Relaxed crystal structures

Sr2SCl2 (P-3m1), relaxed in r2SCAN+rVV10:
{"group": "P-3m1", "cell": {"a": 4.45, "c": 8.212}, "sites": [["Sr", "2d", "1/3", "2/3", 0.205], ["S", "1a", 0, 0, 0], ["Cl", "2d", "1/3", "2/3", 0.6379]]}

Sr2SeCl2 (P-3m1), relaxed in r2SCAN+rVV10:
{"group": "P-3m1", "cell": {"a": 4.611, "c": 7.884}, "sites": [["Sr", "2d", "1/3", "2/3", 0.222], ["Se", "1a", 0, 0, 0], ["Cl", "2d", "1/3", "2/3", 0.6307]]}

SrCaSeCl2 (P3m1), relaxed in r2SCAN+rVV10:
{"group": "P3m1", "cell": {"a": 4.34, "c": 8.566}, "sites": [["Sr", "1b", "1/3", "2/3", 0.2317], ["Ca", "1c", "2/3", "1/3", 0.8219], ["Se", "1a", 0, 0, 0.0178], ["Cl", "1c", "2/3", "1/3", 0.3943], ["Cl", "1b", "1/3", "2/3", 0.6822]]}

SrBNCl2 (P3m1), relaxed in r2SCAN+rVV10:
{"group": "P3m1", "cell": {"a": 4.965, "c": 20.405}, "sites": [["Sr", "1a", 0, 0, 0.2074], ["Sr", "1b", "1/3", "2/3", 0.4006], ["Sr", "1c", "2/3", "1/3", 0.595], ["Sr", "1a", 0, 0, 0.7881], ["B", "1c", "2/3", "1/3", -0.0016], ["B", "3d", 0.1672, 0.8328, -0.0025], ["N", "1a", 0, 0, -0.0027], ["N", "3d", 0.5, 0.5, -0.0022], ["Cl", "1c", "2/3", "1/3", 0.1569], ["Cl", "1b", "1/3", "2/3", 0.2547], ["Cl", "1a", 0, 0, 0.3527], ["Cl", "1c", "2/3", "1/3", 0.4483], ["Cl", "1b", "1/3", "2/3", 0.5472], ["Cl", "1a", 0, 0, 0.6428], ["Cl", "1c", "2/3", "1/3", 0.7408], ["Cl", "1b", "1/3", "2/3", 0.8386]]}

SrBNCl2 (P-3m1), relaxed in r2SCAN+rVV10:
{"group": "P-3m1", "cell": {"a": 4.976, "c": 39.347}, "sites": [["Sr", "2d", "1/3", "2/3", 0.1489], ["Sr", "2d", "2/3", "1/3", 0.2488], ["Sr", "2c", 0, 0, 0.3493], ["Sr", "2d", "1/3", "2/3", 0.4498], ["B", "2d", "2/3", "1/3", 0.0414], ["B", "6i", 0.1664, 0.8336, 0.0419], ["N", "2d", "1/3", "2/3", 0.0429], ["N", "6i", 0.8333, 0.1667, 0.0414], ["Cl", "2c", 0, 0, 0.1231], ["Cl", "2d", "2/3", "1/3", 0.1732], ["Cl", "2d", "1/3", "2/3", 0.2241], ["Cl", "2c", 0, 0, 0.2734], ["Cl", "2d", "2/3", "1/3", 0.3247], ["Cl", "2d", "1/3", "2/3", 0.3739], ["Cl", "2c", 0, 0, 0.4252], ["Cl", "2d", "2/3", "1/3", 0.4744]]}

SrBNCl2 (P321), relaxed in r2SCAN+rVV10:
{"group": "P321", "cell": {"a": 4.343, "c": 20.858}, "sites": [["Sr", "1b", 0, 0, 0.5], ["Sr", "2c", 0, 0, 0.2267], ["B", "3e", 0.3334, 0, 0], ["N", "3e", 0.6668, 0, 0], ["Cl", "2d", "2/3", "1/3", 0.1583], ["Cl", "2d", "1/3", "2/3", 0.2952], ["Cl", "2d", "2/3", "1/3", 0.4314]]}

SrBNCl2 (R3m), relaxed in r2SCAN+rVV10:
{"group": "R3m", "cell": {"a": 4.964, "c": 60.446}, "sites": [["Sr", "3a", 0, 0, 0], ["Sr", "3a", 0, 0, 0.1961], ["Sr", "3a", 0, 0, 0.4642], ["Sr", "3a", 0, 0, 0.7319], ["B", "3a", 0, 0, 0.5975], ["B", "9b", 0.1666, 0.8334, 0.9317], ["N", "3a", 0, 0, 0.9335], ["N", "9b", 0.1667, 0.8333, 0.2641], ["Cl", "3a", 0, 0, 0.0491], ["Cl", "3a", 0, 0, 0.1471], ["Cl", "3a", 0, 0, 0.3167], ["Cl", "3a", 0, 0, 0.4147], ["Cl", "3a", 0, 0, 0.5135], ["Cl", "3a", 0, 0, 0.6827], ["Cl", "3a", 0, 0, 0.7814], ["Cl", "3a", 0, 0, 0.8795]]}

SrBNCl2 (R3m), no spin, relaxed in r2SCAN+rVV10:
{"group": "R3m", "cell": {"a": 4.965, "c": 61.304}, "sites": [["Sr", "3a", 0, 0, 0], ["Sr", "3a", 0, 0, 0.1933], ["Sr", "3a", 0, 0, 0.4624], ["Sr", "3a", 0, 0, 0.731], ["N", "3a", 0, 0, 0.597], ["N", "9b", 0.1667, 0.8333, 0.93], ["B", "3a", 0, 0, 0.9297], ["B", "9b", 0.1666, 0.8334, 0.2635], ["Cl", "3a", 0, 0, 0.0484], ["Cl", "3a", 0, 0, 0.145], ["Cl", "3a", 0, 0, 0.3165], ["Cl", "3a", 0, 0, 0.4136], ["Cl", "3a", 0, 0, 0.5109], ["Cl", "3a", 0, 0, 0.6824], ["Cl", "3a", 0, 0, 0.7798], ["Cl", "3a", 0, 0, 0.8768]]}

Sr4Ca2Se3Cl6 (P31m), relaxed in rev-vdW-DF2:
{"group": "P31m", "cell": {"a": 7.607, "c": 8.525}, "sites": [["Sr", "3c", 0.6681, 0, 0.217], ["Sr", "1a", 0, 0, 0.7782], ["Ca", "2b", "1/3", "2/3", 0.8141], ["Se", "3c", 0.3334, 0, 0.0045], ["Cl", "1a", 0, 0, 0.3907], ["Cl", "2b", "1/3", "2/3", 0.3709], ["Cl", "3c", 0.6404, 0, 0.6612]]}

Sr4Ca2Se3Cl6 (P31m), relaxed in r2SCAN+rVV10:
{"group": "P31m", "cell": {"a": 7.639, "c": 8.402}, "sites": [["Sr", "3c", 0.6679, 0, 0.218], ["Sr", "1a", 0, 0, 0.776], ["Ca", "2b", "1/3", "2/3", 0.8101], ["Se", "3c", 0.3337, 0, 0.0032], ["Cl", "1a", 0, 0, 0.3905], ["Cl", "2b", "1/3", "2/3", 0.3708], ["Cl", "3c", 0.6417, 0, 0.6576]]}

Sr4Ca2Se3Cl6 (C2/m), relaxed in r2SCAN+rVV10:
{"group": "C2/m", "cell": {"a": 18.232, "b": 4.364, "c": 10.998, "beta": 99.93}, "sites": [["Sr", "4i", 0.6382, 0, 0.4773], ["Sr", "4i", 0.6729, 0, 0.1261], ["Ca", "4i", 0.974, 0, 0.1738], ["Se", "4i", 0.1243, 0, 0.2837], ["Se", "2b", 0, 0.5, 0], ["Cl", "4i", 0.8257, 0, 0.0602], ["Cl", "4i", 0.7871, 0, 0.3736], ["Cl", "4i", 0.4585, 0, 0.335]]}

Sr4Ca2Se3Cl6 (C2/m), relaxed in r2SCAN+rVV10:
{"group": "C2/m", "cell": {"a": 7.672, "b": 13.267, "c": 8.266, "beta": 89.63}, "sites": [["Sr", "8j", 0.3334, 0.3325, 0.2258], ["Ca", "4i", 0.33, 0, 0.1857], ["Se", "2a", 0, 0, 0], ["Se", "4g", 0, 0.3324, 0], ["Cl", "4i", 0.6369, 0, 0.3437], ["Cl", "8j", 0.6794, 0.3472, 0.3705]]}
